Relaxed crystal structures

CsAs4F13 (I-4), relaxed in r2SCAN:
{"group": "I-4", "cell": {"a": 9.503, "c": 6.759}, "sites": [["Cs", "2a", 0, 0, 0], ["As", "8g", 0.0137, 0.3055, 0.4844], ["F", "2c", 0, 0.5, 0.25], ["F", "8g", 0.0764, 0.1658, 0.6367], ["F", "8g", 0.0836, 0.6463, 0.9238], ["F", "8g", 0.1141, 0.2409, 0.2885]]}

CsSb4F13 (I-4), relaxed in r2SCAN:
{"group": "I-4", "cell": {"a": 9.584, "c": 6.833}, "sites": [["Cs", "2a", 0, 0, 0], ["Sb", "8g", -0.0175, 0.3023, 0.4923], ["F", "2c", 0, 0.5, 0.25], ["F", "8g", 0.0771, 0.1527, 0.6418], ["F", "8g", 0.0786, 0.6337, 0.9082], ["F", "8g", 0.1025, 0.2389, 0.2817]]}

CsSb4F13 (C2), relaxed in r2SCAN:
{"group": "I2", "cell": {"a": 9.496, "b": 6.87, "c": 9.676, "beta": 88.81}, "sites": [["Cs", "2a", 0, 0, 0], ["Sb", "4c", 0.3058, 0.4969, -0.0169], ["Sb", "4c", 0.02, 0.5078, 0.2975], ["F", "2b", 0, 0.7881, 0.5], ["F", "4c", 0.1478, 0.6395, 0.0796], ["F", "4c", -0.0747, 0.3559, 0.1556], ["F", "4c", 0.418, 0.6081, 0.1325], ["F", "4c", -0.1338, 0.4211, 0.4223], ["F", "4c", 0.2397, 0.2869, 0.1019], ["F", "4c", -0.1001, 0.7199, 0.2397]]}

CsBi4F13 (I-4), relaxed in r2SCAN:
{"group": "I-4", "cell": {"a": 9.287, "c": 6.567}, "sites": [["Cs", "2a", 0, 0, 0], ["Bi", "8g", -0.0427, 0.3049, 0.5013], ["F", "2c", 0, 0.5, 0.25], ["F", "8g", 0.0941, 0.1462, 0.6471], ["F", "8g", 0.0588, 0.6405, 0.8925], ["F", "8g", 0.1173, 0.2472, 0.2772]]}

Cs2CaSnF6 (Fm-3m), relaxed in r2SCAN:
{"group": "Fm-3m", "cell": {"a": 9.258}, "sites": [["Cs", "8c", 0.25, 0.25, 0.25], ["Ca", "4a", 0, 0, 0], ["Sn", "4b", 0.5, 0.5, 0.5], ["F", "24e", 0.2428, 0, 0]]}

Cs2KSbF6 (R3), relaxed in r2SCAN:
{"group": "R3", "cell": {"a": 6.829, "c": 15.689}, "sites": [["Cs", "3a", 0, 0, 0.254], ["Cs", "3a", 0, 0, 0.75], ["K", "3a", 0, 0, 0.4994], ["Sb", "3a", 0, 0, -0.0045], ["F", "9b", 0.1719, 0.2654, 0.0806], ["F", "9b", 0.7575, 0.6465, 0.9408]]}

Cs2SrPbF6 (Pc), relaxed in r2SCAN:
{"group": "Pc", "cell": {"a": 9.535, "b": 6.848, "c": 6.672, "beta": 91.11}, "sites": [["Cs", "2a", 0, 0.7544, 0.015], ["Cs", "2a", 0.5076, 0.7531, 1.0071], ["Pb", "2a", 0.2562, 0.2518, 0.0072], ["Sr", "2a", 0.7546, 0.2507, 0.0187], ["F", "2a", 0.0024, 0.8041, 0.5395], ["F", "2a", 0.5057, 0.6999, 0.5279], ["F", "2a", 0.2419, 0.4331, 0.3022], ["F", "2a", 0.2943, 0.0045, 0.7299], ["F", "2a", 0.7833, 0.5086, 0.2612], ["F", "2a", 0.7336, -0.0079, 0.7772]]}
